Relaxed structures: P-6m2 MoP(10-10) on I-4 BPO4(100)

8 cells of MoP(10-10) on 3 of BPO4(100), with [1-210] along [001]; the film is strained by +2.9% and +1.6% in the plane and −1.3% along its normal. The learned potential PET-MAD placed the film on the substrate, for up to three pairs of terminations. DFT then relaxed up to 6 Å on each side of the interface, with the rest of the substrate held and the rest of the film rigid, and the same atoms of each slab alone.

The interface (27 B, 40 Mo, 108 O and 67 P atoms), relaxed in r2SCAN+rVV10:
242
Lattice="0 6.6485 0 -12.9252 0 0 0 0 48" pbc="T T F"
O -10.154 2.576 7.112
O -5.845 2.576 7.112
O -1.537 2.576 7.112
O -11.999 0.884 7.717
O -7.691 0.884 7.717
O -3.383 0.884 7.717
P -10.765 1.774 8.147
P -6.456 1.774 8.147
P -2.148 1.774 8.147
B -12.838 0.277 8.606
B -8.53 0.277 8.606
B -4.221 0.277 8.606
O -9.812 0.647 8.808
O -5.503 0.647 8.808
O -1.195 0.647 8.808
O -12.335 5.855 9.335
O -8.027 5.855 9.335
O -3.719 5.855 9.335
O -11.369 2.471 9.414
O -7.061 2.471 9.414
O -2.752 2.471 9.414
O -9.739 4.144 9.825
O -5.431 4.144 9.825
O -1.123 4.144 9.825
B -10.776 3.299 10.419
B -6.468 3.299 10.419
B -2.16 3.299 10.419
P -8.637 4.974 10.461
P -4.329 4.974 10.461
P -0.021 4.974 10.461
O -11.812 4.141 11.046
O -7.503 4.141 11.046
O -3.195 4.141 11.046
O -10.15 2.506 11.493
O -5.842 2.506 11.493
O -1.534 2.506 11.493
O -9.239 5.829 11.577
O -4.93 5.829 11.577
O -0.622 5.829 11.577
O -11.888 0.816 11.992
O -7.58 0.816 11.992
O -3.272 0.816 11.992
B -8.617 0 12.62
B -4.309 0 12.62
B -0.001 0 12.62
P -10.771 1.666 12.61
P -6.462 1.666 12.61
P -2.154 1.666 12.61
O -9.658 0.819 13.237
O -5.35 0.819 13.237
O -1.041 0.819 13.237
O -11.39 2.505 13.73
O -7.082 2.505 13.73
O -2.773 2.505 13.73
O -12.306 5.829 13.659
O -7.997 5.829 13.659
O -3.689 5.829 13.659
O -9.729 4.143 14.153
O -5.421 4.143 14.153
O -1.113 4.143 14.153
B -10.771 3.324 14.772
B -6.463 3.324 14.772
B -2.154 3.324 14.772
P -8.617 4.986 14.772
P -4.308 4.986 14.772
P 0 4.986 14.772
O -11.812 4.143 15.391
O -7.504 4.143 15.391
O -3.196 4.143 15.391
O -10.152 2.505 15.813
O -5.843 2.505 15.813
O -1.535 2.505 15.813
O -9.236 5.829 15.885
O -4.928 5.829 15.885
O -0.619 5.829 15.885
O -11.884 0.819 16.307
O -7.575 0.819 16.307
O -3.267 0.819 16.307
B -8.617 0 16.926
B -4.308 0 16.926
B 0 0 16.926
P -10.771 1.662 16.926
P -6.463 1.662 16.926
P -2.154 1.662 16.926
O -9.658 0.819 17.545
O -5.35 0.819 17.545
O -1.041 0.819 17.545
O -11.39 2.505 18.039
O -7.082 2.505 18.039
O -2.773 2.505 18.039
O -12.306 5.829 17.968
O -7.997 5.829 17.968
O -3.689 5.829 17.968
O -9.729 4.143 18.461
O -5.421 4.143 18.461
O -1.113 4.143 18.461
B -10.771 3.324 19.08
B -6.463 3.324 19.08
B -2.154 3.324 19.08
P -8.617 4.986 19.08
P -4.308 4.986 19.08
P 0 4.986 19.08
O -11.812 4.143 19.7
O -7.504 4.143 19.7
O -3.196 4.143 19.7
O -10.152 2.505 20.122
O -5.843 2.505 20.122
O -1.535 2.505 20.122
O -9.236 5.829 20.193
O -4.928 5.829 20.193
O -0.619 5.829 20.193
O -11.884 0.819 20.615
O -7.575 0.819 20.615
O -3.267 0.819 20.615
B -8.618 0.003 21.232
B -4.309 0.003 21.233
B -0.001 0.004 21.233
P -10.774 1.667 21.241
P -6.465 1.668 21.24
P -2.158 1.669 21.24
O -9.656 0.82 21.86
O -5.348 0.82 21.86
O -1.041 0.82 21.859
O -11.403 2.518 22.343
O -7.093 2.52 22.342
O -2.784 2.527 22.338
O -12.3 5.843 22.285
O -7.996 5.837 22.281
O -3.687 5.838 22.285
O -9.73 4.147 22.792
O -5.419 4.148 22.802
O -1.11 4.159 22.799
B -10.766 3.299 23.418
B -6.458 3.299 23.42
B -2.145 3.304 23.414
P -12.898 4.979 23.398
P -8.595 4.97 23.39
P -4.283 4.973 23.397
O -11.796 4.143 24.028
O -7.492 4.14 24.026
O -3.179 4.141 24.028
O -10.16 2.447 24.393
O -5.857 2.446 24.397
O -1.539 2.444 24.383
O -9.209 5.839 24.526
O -4.892 5.842 24.537
O -0.577 5.848 24.54
O -7.395 0.594 25.025
O -3.092 0.613 25.033
O -11.706 0.62 25.052
B -8.684 0.252 25.255
B -4.377 0.262 25.264
B -0.066 0.267 25.274
P -10.753 1.766 25.673
P -6.465 1.751 25.662
P -2.149 1.766 25.655
O -9.513 0.902 26.12
O -5.214 0.909 26.127
O -0.909 0.916 26.131
O -7.124 2.578 26.648
O -2.793 2.62 26.629
O -11.368 2.61 26.673
P -9.328 2.506 29.439
P -12.535 5.835 29.411
P -9.33 5.832 29.44
P -6.126 5.833 29.418
P -2.869 5.836 29.392
P -12.6 2.508 29.476
P -6.06 2.507 29.489
P -2.867 2.507 29.539
Mo -4.482 0.829 30.448
Mo -1.254 0.829 30.444
Mo -10.947 0.854 30.432
Mo -7.713 0.852 30.436
Mo -10.946 4.163 30.43
Mo -7.715 4.162 30.434
Mo -4.483 4.189 30.443
Mo -1.253 4.191 30.44
P -12.559 0.845 32.242
P -9.331 0.847 32.239
P -6.101 0.844 32.245
P -12.559 4.173 32.24
P -9.331 4.17 32.237
P -6.101 4.173 32.243
P -2.866 4.176 32.247
P -2.866 0.842 32.25
Mo -10.946 2.51 33.13
Mo -7.715 2.509 33.131
Mo -4.483 2.509 33.135
Mo -1.251 2.509 33.134
Mo -10.945 5.832 33.13
Mo -7.716 5.832 33.131
Mo -4.484 5.833 33.134
Mo -1.25 5.833 33.133
P -12.561 2.509 34.98
P -9.33 2.509 34.98
P -6.099 2.509 34.98
P -2.868 2.509 34.98
P -12.561 5.833 34.98
P -9.33 5.833 34.98
P -6.099 5.833 34.98
P -2.868 5.833 34.98
Mo -10.946 0.847 35.887
Mo -7.714 0.847 35.887
Mo -4.483 0.847 35.887
Mo -1.252 0.847 35.887
Mo -10.946 4.171 35.887
Mo -7.714 4.171 35.887
Mo -4.483 4.171 35.887
Mo -1.252 4.171 35.887
P -12.565 0.847 37.746
P -9.334 0.847 37.746
P -6.102 0.847 37.746
P -2.871 0.847 37.746
P -12.565 4.171 37.746
P -9.334 4.171 37.746
P -6.102 4.171 37.746
P -2.871 4.171 37.746
Mo -10.947 2.507 38.642
Mo -7.716 2.507 38.642
Mo -4.485 2.507 38.642
Mo -1.253 2.507 38.642
Mo -10.947 5.832 38.642
Mo -7.716 5.832 38.642
Mo -4.485 5.832 38.642
Mo -1.253 5.832 38.642
P -12.563 2.505 40.552
P -9.332 2.505 40.552
P -6.1 2.505 40.552
P -2.869 2.505 40.552
P -12.563 5.829 40.552
P -9.332 5.829 40.552
P -6.1 5.829 40.552
P -2.869 5.829 40.552
Mo -10.947 0.844 41.178
Mo -7.716 0.844 41.178
Mo -4.485 0.844 41.178
Mo -1.254 0.844 41.178
Mo -10.947 4.169 41.178
Mo -7.716 4.169 41.178
Mo -4.485 4.169 41.178
Mo -1.254 4.169 41.178

The strained slab of P-6m2 MoP(10-10) alone (40 Mo and 40 P atoms), relaxed in r2SCAN+rVV10:
80
Lattice="0 6.6485 0 -12.9252 0 0 0 0 25.6" pbc="T T F"
P -12.584 2.518 6.967
P -9.363 2.517 6.964
P -6.123 2.517 6.962
P -2.882 2.517 6.964
P -12.586 5.842 6.962
P -9.345 5.841 6.963
P -6.122 5.842 6.967
P -2.901 5.841 6.964
Mo -10.969 0.851 7.957
Mo -7.738 0.859 7.957
Mo -4.507 0.86 7.958
Mo -1.276 0.851 7.957
Mo -10.969 4.184 7.957
Mo -7.739 4.175 7.957
Mo -4.507 4.175 7.957
Mo -1.276 4.183 7.957
P -12.585 0.854 9.762
P -9.354 0.855 9.762
P -6.123 0.855 9.762
P -2.891 0.855 9.762
P -12.585 4.18 9.762
P -9.354 4.179 9.762
P -6.123 4.179 9.762
P -2.891 4.179 9.762
Mo -10.97 2.517 10.651
Mo -7.739 2.517 10.651
Mo -4.506 2.517 10.651
Mo -1.275 2.517 10.651
Mo -10.969 5.841 10.651
Mo -7.738 5.841 10.651
Mo -4.508 5.841 10.651
Mo -1.276 5.841 10.651
P -12.585 2.517 12.499
P -9.354 2.517 12.499
P -6.123 2.517 12.499
P -2.891 2.517 12.499
P -12.585 5.841 12.499
P -9.354 5.841 12.499
P -6.123 5.841 12.499
P -2.891 5.841 12.499
Mo -10.969 0.855 13.406
Mo -7.738 0.855 13.406
Mo -4.507 0.855 13.406
Mo -1.276 0.855 13.406
Mo -10.969 4.179 13.406
Mo -7.738 4.179 13.406
Mo -4.507 4.179 13.406
Mo -1.276 4.179 13.406
P -12.589 0.855 15.266
P -9.357 0.855 15.266
P -6.126 0.855 15.266
P -2.895 0.855 15.266
P -12.589 4.179 15.266
P -9.357 4.179 15.266
P -6.126 4.179 15.266
P -2.895 4.179 15.266
Mo -10.971 2.516 16.161
Mo -7.74 2.516 16.161
Mo -4.508 2.516 16.161
Mo -1.277 2.516 16.161
Mo -10.971 5.84 16.161
Mo -7.74 5.84 16.161
Mo -4.508 5.84 16.161
Mo -1.277 5.84 16.161
P -12.587 2.513 18.071
P -9.355 2.513 18.071
P -6.124 2.513 18.071
P -2.893 2.513 18.071
P -12.587 5.838 18.071
P -9.355 5.838 18.071
P -6.124 5.838 18.071
P -2.893 5.838 18.071
Mo -10.971 0.853 18.698
Mo -7.74 0.853 18.698
Mo -4.509 0.853 18.698
Mo -1.277 0.853 18.698
Mo -10.971 4.177 18.698
Mo -7.74 4.177 18.698
Mo -4.509 4.177 18.698
Mo -1.277 4.177 18.698
